Tetragonal Hf2SeSCl4 from first principles

Hf2SeSCl4 was modelled from HfSF2 (P4/mmm; itself a randomly generated crystal) by making a 2 + 2 superlattice of S and Se (001) planes (on the ordered crystal's own axes), then replacing F by Cl.

We optimised the atoms and lattice with plane-wave PBE in GPAW, keeping the symmetry. We then ran the hybrid HSE06@PBE (GPAW) on the result. For comparison we relaxed it with the machine-learned potential PET-MAD-S 1.6.

Computing times, on virtual CPUs of a shared server
Method | k-points | One run
PBE (GPAW) | 6×6×1 | 4.7 min on 4 CPUs
GLLB-SC (GPAW) | 6×6×1 | 8.5 min on 2 CPUs
HSE06@PBE (GPAW) | 3×3×1 | 97 s on 6 CPUs
PET-MAD-S 1.6 | n/a | under 1 s on 1 CPU
One run is the wall time to compute the 16-atom cell from scratch, at fixed geometry with those k-points, plus any analysis of its bands, orbitals and charges, which differs between methods.

A machine-learned potential finds that this structure, once disturbed, distorts and gains at least 34 meV per atom. The formation energy's elemental references include the S8 molecule.

{"space_group": "P4/mmm (No. 123)", "abc_angstrom": [5.063, 5.063, 19.879], "angles": [90, 90, 90], "sites": [["Cl", "2f", 0, 0.5, 0], ["Cl", "4i", 0, 0.5, 0.2572], ["Cl", "2e", 0, 0.5, 0.5], ["Se", "2h", 0.5, 0.5, 0.1281], ["S", "2h", 0.5, 0.5, 0.3781], ["Hf", "1c", 0.5, 0.5, 0], ["Hf", "2h", 0.5, 0.5, 0.2564], ["Hf", "1d", 0.5, 0.5, 0.5]]}

Band gap (eV): PBE gives 0.92, HSE06@PBE gives 1.99
Formation energy (eV/atom): PBE gives −1.433, PET-MAD-S 1.6 gives −1.673
Volume per atom (Å³): PBE gives 31.84, PET-MAD-S 1.6 gives 31.30
Bulk modulus (GPa): PET-MAD-S 1.6 gives 58

In PBE the gap is nearly direct; the valence edge is mainly Se p and S p; the conduction edge is mainly Hf d.

At 0 K, PET-MAD-S 1.6 finds it unstable, with imaginary vibration at the zone centre (down to 57i cm⁻¹).